Relaxed structures from a DFT study of these cases:
- the reaction [C5H5N]* + Ru(tmm)(CO)3 → [C5H5N]Ru(tmm)(CO)2* + CO (Ru(tmm)(CO)3 = tricarbonyl(trimethylenemethane)ruthenium) at a full inhibitor layer of pyridine (bound by pyridine → pyridine*; 2.5 per nm²) on bare Ru(0001)
- the reaction Ru(tmm)(CO)3 → Ru(tmm)(CO)2* + CO* (Ru(tmm)(CO)3 = tricarbonyl(trimethylenemethane)ruthenium) at a full inhibitor layer of pyridine (bound by pyridine → pyridine*; 2.5 per nm²) on bare Ru(0001)
- tricarbonyl(trimethylenemethane)ruthenium adsorbed on a full inhibitor layer of pyridine (bound by pyridine → pyridine*; 2.5 per nm²), less one molecule per cell, on bare Ru(0001)
- the reaction Ru(tmm)(CO)3 → Ru(tmm)(CO)2* + CO* (Ru(tmm)(CO)3 = tricarbonyl(trimethylenemethane)ruthenium) at a full inhibitor layer of pyridine (bound by pyridine → pyridine*; 2.5 per nm²), less one molecule per cell, on bare Ru(0001)
- the reaction Ru(tmm)(CO)3 → C7H5O3Ru* + H* (by C-H scission; Ru(tmm)(CO)3 = tricarbonyl(trimethylenemethane)ruthenium) at a full inhibitor layer of pyridine (bound by pyridine → pyridine*; 2.5 per nm²) on bare Ru(0001)
- tricarbonyl(trimethylenemethane)ruthenium adsorbed on a full inhibitor layer of pyridine (bound by pyridine → pyridine*; 2.5 per nm²) on bare Ru(0001)

They can include metastable forms and reference structures, such as a clean host or a free molecule. Learned potentials proposed many of the starting structures, and made any amorphous part.

A slab (C27H26N4O3Ru101), relaxed in r2SCAN+rVV10 with the first 50 atoms held:
161
Lattice="13.485 0 0 -6.7425 11.6784 0 0 0 27.5" pbc="T T F"
Ru 0 1.557 6
Ru 2.697 1.557 6
Ru 5.394 1.557 6
Ru 8.091 1.557 6
Ru 10.788 1.557 6
Ru -1.349 3.893 6
Ru 1.348 3.893 6
Ru 4.045 3.893 6
Ru 6.742 3.893 6
Ru 9.439 3.893 6
Ru -2.697 6.229 6
Ru 0 6.229 6
Ru 2.697 6.229 6
Ru 5.394 6.229 6
Ru 8.091 6.229 6
Ru -4.046 8.564 6
Ru -1.349 8.564 6
Ru 1.348 8.564 6
Ru 4.045 8.564 6
Ru 6.742 8.564 6
Ru -5.394 10.9 6
Ru -2.697 10.9 6
Ru 0 10.9 6
Ru 2.697 10.9 6
Ru 5.394 10.9 6
Ru 1.348 0.779 8.126
Ru 4.045 0.779 8.126
Ru 6.742 0.779 8.126
Ru 9.439 0.779 8.126
Ru 12.136 0.779 8.126
Ru 0 3.114 8.126
Ru 2.697 3.114 8.126
Ru 5.394 3.114 8.126
Ru 8.091 3.114 8.126
Ru 10.788 3.114 8.126
Ru -1.349 5.45 8.126
Ru 1.348 5.45 8.126
Ru 4.045 5.45 8.126
Ru 6.742 5.45 8.126
Ru 9.439 5.45 8.126
Ru -2.697 7.786 8.126
Ru 0 7.786 8.126
Ru 2.697 7.786 8.126
Ru 5.394 7.786 8.126
Ru 8.091 7.786 8.126
Ru -4.046 10.121 8.126
Ru -1.349 10.121 8.126
Ru 1.348 10.121 8.126
Ru 4.045 10.121 8.126
Ru 6.742 10.121 8.126
Ru -0.002 1.545 10.24
Ru 2.705 1.55 10.231
Ru 5.389 1.555 10.241
Ru 8.096 1.568 10.239
Ru 10.796 1.563 10.241
Ru -1.358 3.884 10.238
Ru -2.716 6.23 10.24
Ru 0.01 6.22 10.226
Ru 2.692 6.213 10.24
Ru 5.391 6.231 10.236
Ru 1.349 8.573 10.247
Ru 4.054 8.56 10.234
Ru 6.736 8.561 10.246
Ru 2.685 10.89 10.238
Ru 1.345 3.895 10.251
Ru 4.038 3.89 10.259
Ru 6.753 3.88 10.253
Ru 9.443 3.883 10.253
Ru 8.078 6.228 10.262
Ru -4.047 8.569 10.258
Ru -1.362 8.562 10.253
Ru -5.384 10.886 10.259
Ru -2.696 10.906 10.265
Ru 0.002 10.882 10.252
Ru 5.403 10.888 10.263
Ru 6.786 0.716 12.335
Ru 1.367 0.772 12.268
Ru 9.462 0.803 12.267
Ru 12.178 0.765 12.276
Ru 0 3.046 12.329
Ru 2.698 3.125 12.273
Ru 5.377 3.17 12.34
Ru 4.016 5.442 12.274
Ru 9.391 5.435 12.275
Ru -1.391 5.46 12.311
Ru 6.716 5.463 12.278
Ru 2.644 7.724 12.311
Ru -2.705 7.756 12.338
Ru -0.004 7.788 12.263
Ru -1.301 10.079 12.286
Ru 4.068 10.165 12.344
Ru 6.758 10.172 12.287
Ru 4.064 0.812 12.381
Ru 8.063 3.107 12.379
Ru 10.799 3.086 12.379
Ru 1.325 5.4 12.368
Ru 5.368 7.775 12.363
Ru 8.082 7.76 12.39
Ru 1.393 10.071 12.364
Ru -4.054 10.161 12.414
C 5.979 0.534 14.411
N 4.722 1.153 14.414
C 4.775 2.543 14.437
C 7.278 2.683 14.441
C -1.947 3.465 14.448
C 0.559 3.621 14.413
N 0.592 5.013 14.356
C -0.665 5.624 14.399
C 3.579 7.416 14.391
C 9.083 7.367 14.424
N -3.046 7.723 14.425
N 4.793 8.091 14.395
C -2.761 9.057 14.444
C 2.177 9.499 14.427
C 4.678 9.483 14.425
C 7.224 1.225 14.47
C -0.63 2.843 14.475
C 5.963 3.318 14.494
C -1.896 4.918 14.459
C 2.3 8.04 14.461
C 8.026 8.307 14.525
C -5.108 9.714 14.487
C 3.454 10.198 14.497
C -3.738 10.091 14.565
H 3.839 3.021 14.716
H 1.498 3.162 14.708
H 8.894 6.34 14.733
H 3.644 6.362 14.661
H -0.667 6.668 14.709
H -1.721 9.288 14.675
H 5.582 9.996 14.739
H -0.78 11.176 14.737
H -0.55 1.823 14.837
H -2.745 5.469 14.836
H 1.483 7.441 14.85
H -5.843 10.444 14.812
H 8.086 0.686 14.853
H 5.887 4.335 14.87
H 7.063 8.004 14.921
H -3.428 11.06 14.933
H 3.481 11.211 14.888
H 10.762 2.996 15.05
H 8.072 3.155 15.019
H 1.352 9.926 15.003
H 2.505 1.237 15.557
H 0.802 0.847 16.15
C 1.831 1.085 16.393
O 3.515 4.826 16.585
C 2.929 3.997 17.117
H 4.369 1.241 17.152
C 2.362 0.584 17.624
O -0.8 3.749 17.691
C 0.258 3.338 17.837
C 3.663 1.07 17.957
Ru 2.012 2.596 18.036
H 0.395 0.281 18.486
C 1.425 0.535 18.702
H 4.08 0.827 18.927
H 1.78 0.28 19.693
C 2.366 3.271 19.79
O 2.58 3.624 20.857

A slab (C27H26N4O3Ru101), relaxed in r2SCAN+rVV10 with the first 50 atoms held:
161
Lattice="13.485 0 0 -6.7425 11.6784 0 0 0 27.5" pbc="T T F"
Ru 0 1.557 6
Ru 2.697 1.557 6
Ru 5.394 1.557 6
Ru 8.091 1.557 6
Ru 10.788 1.557 6
Ru -1.349 3.893 6
Ru 1.348 3.893 6
Ru 4.045 3.893 6
Ru 6.742 3.893 6
Ru 9.439 3.893 6
Ru -2.697 6.229 6
Ru 0 6.229 6
Ru 2.697 6.229 6
Ru 5.394 6.229 6
Ru 8.091 6.229 6
Ru -4.046 8.564 6
Ru -1.349 8.564 6
Ru 1.348 8.564 6
Ru 4.045 8.564 6
Ru 6.742 8.564 6
Ru -5.394 10.9 6
Ru -2.697 10.9 6
Ru 0 10.9 6
Ru 2.697 10.9 6
Ru 5.394 10.9 6
Ru 1.348 0.779 8.126
Ru 4.045 0.779 8.126
Ru 6.742 0.779 8.126
Ru 9.439 0.779 8.126
Ru 12.136 0.779 8.126
Ru 0 3.114 8.126
Ru 2.697 3.114 8.126
Ru 5.394 3.114 8.126
Ru 8.091 3.114 8.126
Ru 10.788 3.114 8.126
Ru -1.349 5.45 8.126
Ru 1.348 5.45 8.126
Ru 4.045 5.45 8.126
Ru 6.742 5.45 8.126
Ru 9.439 5.45 8.126
Ru -2.697 7.786 8.126
Ru 0 7.786 8.126
Ru 2.697 7.786 8.126
Ru 5.394 7.786 8.126
Ru 8.091 7.786 8.126
Ru -4.046 10.121 8.126
Ru -1.349 10.121 8.126
Ru 1.348 10.121 8.126
Ru 4.045 10.121 8.126
Ru 6.742 10.121 8.126
Ru -0.003 1.552 10.218
Ru 2.707 1.551 10.24
Ru 5.395 1.552 10.238
Ru 8.095 1.552 10.244
Ru 10.788 1.567 10.239
Ru -1.355 3.889 10.223
Ru 1.339 3.906 10.243
Ru 5.388 6.234 10.248
Ru 8.096 6.23 10.193
Ru 4.047 8.564 10.239
Ru 6.742 8.582 10.243
Ru 2.691 10.895 10.241
Ru 5.399 10.897 10.249
Ru 4.051 3.886 10.268
Ru 6.746 3.896 10.252
Ru 9.464 3.912 10.251
Ru -2.71 6.22 10.253
Ru 0.018 6.224 10.253
Ru 2.703 6.229 10.261
Ru -4.035 8.569 10.257
Ru -1.348 8.569 10.254
Ru 1.356 8.579 10.269
Ru -5.376 10.901 10.258
Ru -2.689 10.908 10.267
Ru -0.002 10.905 10.264
Ru 1.352 0.778 12.331
Ru 4.083 0.766 12.297
Ru 9.475 0.766 12.256
Ru 12.132 0.785 12.271
Ru -0.026 3.105 12.311
Ru 5.428 3.127 12.285
Ru 8.087 3.107 12.276
Ru 1.393 5.423 12.339
Ru 4.108 5.437 12.28
Ru 6.76 5.453 12.289
Ru -2.689 7.823 12.278
Ru -0.007 7.775 12.314
Ru 5.416 7.811 12.321
Ru 8.103 7.76 12.262
Ru -1.341 10.132 12.29
Ru 1.335 10.106 12.288
Ru 6.736 10.172 12.265
Ru 2.756 3.137 12.404
Ru -1.395 5.443 12.361
Ru 9.416 5.472 12.427
Ru 2.664 7.781 12.388
Ru -4.027 10.102 12.383
Ru 4.074 10.146 12.399
Ru 6.789 0.77 12.456
Ru 10.784 3.121 12.59
C 8.13 6.257 14.031
H 8.195 2.918 14.111
C -1.087 6.344 14.105
H 7.861 7.367 14.11
C 7.281 2.218 14.201
N 1.754 4.118 14.172
H 7.122 5.752 14.22
C 10.733 2.504 14.331
C 0.516 3.451 14.338
C 1.612 1.241 14.44
C 2.868 1.97 14.377
C 4.137 7.204 14.399
N 5.195 8.078 14.419
C 2.446 8.971 14.437
C 4.86 9.443 14.43
H 8.7 0.558 14.457
C 7.645 0.848 14.486
C 0.432 2.045 14.477
C 2.907 3.403 14.471
C 2.763 7.58 14.529
H 7.41 9.3 14.494
C 3.528 9.932 14.516
N -4.133 9.993 14.538
H 4.406 6.164 14.606
O -0.366 7.218 14.554
H 3.775 1.434 14.66
Ru -2.608 5.147 14.69
H 1.444 9.271 14.732
H -0.256 4.068 14.768
H 5.65 10.097 14.785
H -2.201 10.655 14.823
H -0.475 1.624 14.893
H 3.763 3.943 14.855
H 6.028 3.855 14.932
H 2.044 6.863 14.903
H 1.592 0.313 14.991
C 6.226 2.79 15
H -3.306 7.811 14.993
H 3.361 10.894 14.987
C 8.981 6.015 15.224
C -5.272 9.612 15.152
O 10.66 1.902 15.341
C -3.108 10.35 15.333
C 6.808 0.143 15.406
C -3.44 6.911 15.58
H 0.258 10.766 15.591
H 8.353 3.987 15.677
C 9.016 4.798 15.94
C 5.612 2.021 15.953
N 5.854 0.694 16.125
C -1.733 4.687 16.276
C -5.429 9.577 16.524
H 4.877 2.453 16.625
H -3.172 7.008 16.626
C -3.186 10.349 16.717
H 7.109 9.248 16.933
H 9.321 4.818 16.978
O -1.243 4.43 17.288
C -4.365 9.956 17.333
H -2.322 10.687 17.272
H -4.453 9.945 18.412

A slab (C27H26N4O3Ru101), relaxed in r2SCAN+rVV10 with the first 50 atoms held:
161
Lattice="13.485 0 0 -6.7425 11.6784 0 0 0 27.5" pbc="T T F"
Ru 0 1.557 6
Ru 2.697 1.557 6
Ru 5.394 1.557 6
Ru 8.091 1.557 6
Ru 10.788 1.557 6
Ru -1.349 3.893 6
Ru 1.348 3.893 6
Ru 4.045 3.893 6
Ru 6.742 3.893 6
Ru 9.439 3.893 6
Ru -2.697 6.229 6
Ru 0 6.229 6
Ru 2.697 6.229 6
Ru 5.394 6.229 6
Ru 8.091 6.229 6
Ru -4.046 8.564 6
Ru -1.349 8.564 6
Ru 1.348 8.564 6
Ru 4.045 8.564 6
Ru 6.742 8.564 6
Ru -5.394 10.9 6
Ru -2.697 10.9 6
Ru 0 10.9 6
Ru 2.697 10.9 6
Ru 5.394 10.9 6
Ru 1.348 0.779 8.126
Ru 4.045 0.779 8.126
Ru 6.742 0.779 8.126
Ru 9.439 0.779 8.126
Ru 12.136 0.779 8.126
Ru 0 3.114 8.126
Ru 2.697 3.114 8.126
Ru 5.394 3.114 8.126
Ru 8.091 3.114 8.126
Ru 10.788 3.114 8.126
Ru -1.349 5.45 8.126
Ru 1.348 5.45 8.126
Ru 4.045 5.45 8.126
Ru 6.742 5.45 8.126
Ru 9.439 5.45 8.126
Ru -2.697 7.786 8.126
Ru 0 7.786 8.126
Ru 2.697 7.786 8.126
Ru 5.394 7.786 8.126
Ru 8.091 7.786 8.126
Ru -4.046 10.121 8.126
Ru -1.349 10.121 8.126
Ru 1.348 10.121 8.126
Ru 4.045 10.121 8.126
Ru 6.742 10.121 8.126
Ru -0.001 1.545 10.223
Ru 5.395 1.549 10.241
Ru 2.709 1.553 10.242
Ru 10.788 1.556 10.235
Ru -1.352 3.901 10.242
Ru 1.331 3.913 10.241
Ru 9.451 3.9 10.249
Ru 8.086 6.227 10.188
Ru -4.043 8.572 10.249
Ru -1.353 8.558 10.241
Ru 1.368 8.572 10.249
Ru 4.047 8.562 10.24
Ru 6.744 8.579 10.239
Ru 2.693 10.899 10.234
Ru 5.4 10.891 10.246
Ru 8.093 1.544 10.251
Ru 4.045 3.883 10.269
Ru 6.745 3.892 10.256
Ru -2.698 6.219 10.251
Ru 0.017 6.226 10.25
Ru 2.691 6.228 10.273
Ru 5.388 6.224 10.25
Ru -5.377 10.895 10.261
Ru -2.694 10.912 10.261
Ru -0.002 10.899 10.26
Ru 1.356 0.767 12.327
Ru 4.084 0.755 12.302
Ru 9.488 0.762 12.258
Ru 12.133 0.781 12.263
Ru -0.036 3.084 12.316
Ru 5.418 3.124 12.289
Ru 8.086 3.086 12.284
Ru 4.099 5.432 12.284
Ru 6.766 5.447 12.296
Ru -2.675 7.809 12.269
Ru -0.021 7.827 12.329
Ru 5.425 7.802 12.319
Ru 8.111 7.752 12.258
Ru -1.335 10.105 12.284
Ru 1.324 10.089 12.283
Ru 6.741 10.155 12.266
Ru 6.78 0.762 12.448
Ru 2.744 3.135 12.388
Ru 10.789 3.13 12.448
Ru -1.419 5.444 12.415
Ru 1.378 5.431 12.427
Ru 9.447 5.465 12.38
Ru 2.682 7.793 12.4
Ru -4.022 10.089 12.388
Ru 4.071 10.141 12.386
C -0.163 6.33 13.748
C 8.183 6.239 14.015
H 7.948 7.351 14.121
C 7.233 2.148 14.226
H 8.141 2.838 14.158
N 1.792 4.028 14.178
H 7.163 5.754 14.209
C 2.806 1.832 14.368
C 10.579 2.586 14.421
C 0.529 3.423 14.351
C 4.229 7.217 14.418
N 5.278 8.097 14.419
C 4.933 9.46 14.41
H 8.591 0.439 14.498
C 7.556 0.773 14.53
C 1.523 1.166 14.451
C 0.376 2.026 14.489
C 2.914 3.263 14.461
C 2.855 7.585 14.549
C 2.526 8.969 14.462
N -4.065 9.886 14.548
C 3.598 9.941 14.512
H 3.692 1.25 14.635
Ru 10.602 4.579 14.63
H 4.505 6.179 14.632
H 7.451 9.276 14.551
H 5.725 10.125 14.744
H -0.212 4.091 14.758
H -2.953 7.447 14.811
H 1.527 9.266 14.773
H -2.102 10.46 14.781
H -0.557 1.646 14.89
H 3.787 3.761 14.857
H 5.965 3.799 14.893
O -0.017 6.515 14.929
H 2.144 6.868 14.938
H 1.47 0.224 14.98
C 6.152 2.733 14.982
H 3.435 10.911 14.966
O 10.515 1.591 15.076
C 9.028 5.922 15.201
C -5.184 9.49 15.187
C -2.989 10.136 15.313
C 6.699 0.095 15.447
C -3.253 6.628 15.46
H 0.143 10.718 15.649
H 7.999 4.104 15.787
C 5.508 1.986 15.933
C 8.854 4.737 15.976
N 5.738 0.662 16.139
C -1.841 4.369 16.157
H -2.879 6.686 16.474
H 4.761 2.435 16.578
C -5.266 9.322 16.555
C -2.99 10.001 16.693
H 9.188 4.742 17.007
H 7.283 8.986 16.985
O -1.259 4.252 17.146
H -2.091 10.255 17.235
C -4.145 9.581 17.334
H -4.173 9.462 18.41

A slab (C27H26N4O3Ru101), relaxed in r2SCAN+rVV10 with the first 50 atoms held:
161
Lattice="13.485 0 0 -6.7425 11.6784 0 0 0 27.5" pbc="T T F"
Ru 0 1.557 6
Ru 2.697 1.557 6
Ru 5.394 1.557 6
Ru 8.091 1.557 6
Ru 10.788 1.557 6
Ru -1.349 3.893 6
Ru 1.348 3.893 6
Ru 4.045 3.893 6
Ru 6.742 3.893 6
Ru 9.439 3.893 6
Ru -2.697 6.229 6
Ru 0 6.229 6
Ru 2.697 6.229 6
Ru 5.394 6.229 6
Ru 8.091 6.229 6
Ru -4.046 8.564 6
Ru -1.349 8.564 6
Ru 1.348 8.564 6
Ru 4.045 8.564 6
Ru 6.742 8.564 6
Ru -5.394 10.9 6
Ru -2.697 10.9 6
Ru 0 10.9 6
Ru 2.697 10.9 6
Ru 5.394 10.9 6
Ru 1.348 0.779 8.126
Ru 4.045 0.779 8.126
Ru 6.742 0.779 8.126
Ru 9.439 0.779 8.126
Ru 12.136 0.779 8.126
Ru 0 3.114 8.126
Ru 2.697 3.114 8.126
Ru 5.394 3.114 8.126
Ru 8.091 3.114 8.126
Ru 10.788 3.114 8.126
Ru -1.349 5.45 8.126
Ru 1.348 5.45 8.126
Ru 4.045 5.45 8.126
Ru 6.742 5.45 8.126
Ru 9.439 5.45 8.126
Ru -2.697 7.786 8.126
Ru 0 7.786 8.126
Ru 2.697 7.786 8.126
Ru 5.394 7.786 8.126
Ru 8.091 7.786 8.126
Ru -4.046 10.121 8.126
Ru -1.349 10.121 8.126
Ru 1.348 10.121 8.126
Ru 4.045 10.121 8.126
Ru 6.742 10.121 8.126
Ru 2.699 1.538 10.226
Ru 10.783 1.548 10.221
Ru 5.396 1.556 10.245
Ru -1.353 3.91 10.247
Ru 1.348 3.899 10.244
Ru 4.058 3.898 10.239
Ru 9.433 3.899 10.236
Ru 0.008 6.212 10.248
Ru 8.083 6.232 10.192
Ru -1.359 8.563 10.221
Ru 1.35 8.57 10.249
Ru 4.039 8.562 10.242
Ru 6.742 8.577 10.242
Ru 0.011 1.559 10.25
Ru 8.098 1.557 10.256
Ru 6.75 3.886 10.261
Ru -2.695 6.227 10.261
Ru 2.682 6.228 10.265
Ru 5.391 6.23 10.256
Ru -4.046 8.569 10.262
Ru -5.385 10.904 10.26
Ru -2.699 10.898 10.266
Ru 0.005 10.884 10.254
Ru 2.683 10.892 10.27
Ru 5.396 10.897 10.258
Ru 4.093 0.776 12.274
Ru 6.731 0.77 12.291
Ru 9.43 0.766 12.324
Ru 12.146 0.782 12.265
Ru -0.044 3.098 12.321
Ru 2.781 3.106 12.32
Ru 5.446 3.099 12.277
Ru 8.053 3.105 12.303
Ru -1.451 5.423 12.336
Ru 4.086 5.413 12.281
Ru 6.748 5.428 12.311
Ru -2.694 7.796 12.277
Ru 5.416 7.804 12.317
Ru 8.102 7.777 12.28
Ru -1.325 10.122 12.281
Ru 1.305 10.133 12.317
Ru 6.741 10.163 12.284
Ru 1.34 0.813 12.361
Ru 10.776 3.135 12.355
Ru 1.383 5.384 12.384
Ru 9.424 5.504 12.389
Ru -0.053 7.765 12.427
Ru 2.662 7.773 12.367
Ru -4.024 10.129 12.386
Ru 4.067 10.141 12.369
C 8.057 6.236 13.988
C 10.056 2.402 14.104
H 6.973 5.837 14.132
H 7.92 7.36 14.155
C -0.315 7.67 14.261
C 1.303 1.685 14.428
C 2.679 3.783 14.41
N 1.575 4.653 14.424
C 4.176 7.241 14.409
N 5.293 8.039 14.411
C 5.061 9.414 14.385
O 9.779 1.3 14.548
C 2.588 2.36 14.452
C 0.166 2.6 14.471
C 0.358 4.011 14.454
C 2.832 7.719 14.524
C 2.63 9.131 14.452
C 3.773 10.002 14.514
Ru 10.254 4.32 14.604
H 4.376 6.197 14.65
N -3.871 10.087 14.554
H -1.91 10.766 14.59
H 3.611 4.235 14.74
H -0.479 4.651 14.716
H 1.658 9.533 14.741
H 5.918 10.026 14.664
H 3.45 1.802 14.802
H 7.691 9.389 14.758
H -0.775 2.231 14.862
H 2.081 7.047 14.917
H 3.671 10.995 14.928
H 1.222 0.764 15.007
H 7.405 1.051 15.058
H 5.475 2.603 15.117
H -3.131 7.196 15.148
C 8.76 5.733 15.199
C -2.734 10.403 15.207
H 7.566 3.94 15.344
C -4.904 9.663 15.307
O -0.436 7.633 15.418
C -3.527 6.324 15.658
C 8.417 4.464 15.764
C 6.838 1.191 15.975
C 5.756 2.059 16.018
C 11.19 3.861 16.148
C -2.592 10.295 16.579
H -3.232 6.207 16.693
C -4.846 9.539 16.683
H 8.596 4.286 16.818
H -1.644 10.553 17.032
C 7.193 0.521 17.139
O -1.746 3.584 17.126
H 1.299 11.52 17.145
C 5.068 2.215 17.212
H 7.766 9.182 17.215
H 4.215 2.879 17.289
C -3.665 9.856 17.341
N 6.541 0.657 18.298
C 5.5 1.492 18.319
H -3.579 9.761 18.416
H 4.986 1.588 19.271

A slab (C20H20N4Ru100), relaxed in r2SCAN+rVV10 with the first 50 atoms held:
144
Lattice="13.485 0 0 -6.7425 11.6784 0 0 0 22.5" pbc="T T F"
Ru 0 1.557 6
Ru 2.697 1.557 6
Ru 5.394 1.557 6
Ru 8.091 1.557 6
Ru 10.788 1.557 6
Ru -1.349 3.893 6
Ru 1.348 3.893 6
Ru 4.045 3.893 6
Ru 6.742 3.893 6
Ru 9.439 3.893 6
Ru -2.697 6.229 6
Ru 0 6.229 6
Ru 2.697 6.229 6
Ru 5.394 6.229 6
Ru 8.091 6.229 6
Ru -4.046 8.564 6
Ru -1.349 8.564 6
Ru 1.348 8.564 6
Ru 4.045 8.564 6
Ru 6.742 8.564 6
Ru -5.394 10.9 6
Ru -2.697 10.9 6
Ru 0 10.9 6
Ru 2.697 10.9 6
Ru 5.394 10.9 6
Ru 1.348 0.779 8.126
Ru 4.045 0.779 8.126
Ru 6.742 0.779 8.126
Ru 9.439 0.779 8.126
Ru 12.136 0.779 8.126
Ru 0 3.114 8.126
Ru 2.697 3.114 8.126
Ru 5.394 3.114 8.126
Ru 8.091 3.114 8.126
Ru 10.788 3.114 8.126
Ru -1.349 5.45 8.126
Ru 1.348 5.45 8.126
Ru 4.045 5.45 8.126
Ru 6.742 5.45 8.126
Ru 9.439 5.45 8.126
Ru -2.697 7.786 8.126
Ru 0 7.786 8.126
Ru 2.697 7.786 8.126
Ru 5.394 7.786 8.126
Ru 8.091 7.786 8.126
Ru -4.046 10.121 8.126
Ru -1.349 10.121 8.126
Ru 1.348 10.121 8.126
Ru 4.045 10.121 8.126
Ru 6.742 10.121 8.126
Ru 2.705 1.556 10.246
Ru 5.388 1.559 10.24
Ru 8.099 1.567 10.238
Ru 6.755 3.878 10.25
Ru -2.703 6.222 10.238
Ru 0.002 6.228 10.23
Ru 2.699 6.233 10.248
Ru 5.392 6.231 10.23
Ru 8.097 6.231 10.246
Ru 1.359 8.565 10.243
Ru 4.048 8.562 10.235
Ru 6.75 8.57 10.243
Ru 2.7 10.894 10.247
Ru -0.004 1.56 10.251
Ru 10.795 1.563 10.251
Ru -1.35 3.887 10.251
Ru 1.34 3.89 10.266
Ru 4.03 3.897 10.253
Ru 9.438 3.882 10.259
Ru -4.038 8.566 10.257
Ru -1.358 8.56 10.251
Ru -5.39 10.894 10.261
Ru -2.698 10.905 10.259
Ru -0.004 10.886 10.263
Ru 5.4 10.9 10.265
Ru 6.779 0.719 12.339
Ru 1.332 0.812 12.292
Ru 9.457 0.779 12.269
Ru 12.168 0.789 12.291
Ru 0.013 3.104 12.301
Ru 2.656 3.147 12.295
Ru 5.365 3.185 12.329
Ru -1.298 5.443 12.268
Ru 1.316 5.417 12.288
Ru 6.753 5.449 12.265
Ru 9.396 5.432 12.279
Ru 4.016 5.457 12.293
Ru -0.011 7.754 12.267
Ru 5.405 7.764 12.315
Ru -1.308 10.079 12.285
Ru 1.35 10.089 12.298
Ru 6.754 10.178 12.293
Ru 4.064 0.809 12.364
Ru 8.045 3.102 12.376
Ru 10.799 3.116 12.386
Ru -2.66 7.728 12.361
Ru 2.625 7.758 12.411
Ru 8.094 7.765 12.373
Ru -4.063 10.15 12.404
Ru 4.054 10.146 12.372
C 3.87 7.084 14.326
C 5.915 0.53 14.412
N 4.657 1.14 14.403
C 4.695 2.528 14.426
C 7.204 2.678 14.43
C 9.204 7.268 14.409
N 5.043 7.824 14.388
C -2.65 8.966 14.448
C 2.443 9.062 14.427
C 4.898 9.203 14.436
C 7.156 1.221 14.484
N 10.826 3.232 14.527
C 5.883 3.309 14.481
H 4.005 6.012 14.537
N -2.935 7.627 14.458
C 2.567 7.638 14.544
C 8.137 8.205 14.511
C -5.005 9.615 14.493
C 3.646 9.871 14.508
C -3.639 10.004 14.546
H -2.253 5.274 14.57
H 10.464 1.219 14.716
H 3.748 2.994 14.698
H 9.017 6.229 14.684
H -1.618 9.194 14.71
H 1.497 9.517 14.726
H -0.844 11.168 14.727
H 5.786 9.737 14.755
H -5.74 10.34 14.829
H 8.014 0.686 14.883
H 5.812 4.323 14.866
H 1.765 7.024 14.935
H 7.184 7.881 14.914
H -3.345 10.982 14.913
H 7.994 3.163 15.008
H 3.593 10.836 14.996
C -2.44 4.391 15.18
C 10.606 2.136 15.279
C -2.455 4.493 16.56
C 10.575 2.159 16.661
H -2.276 5.461 17.009
H 10.388 1.238 17.201
C 10.787 3.36 17.325
H 10.768 3.41 18.407
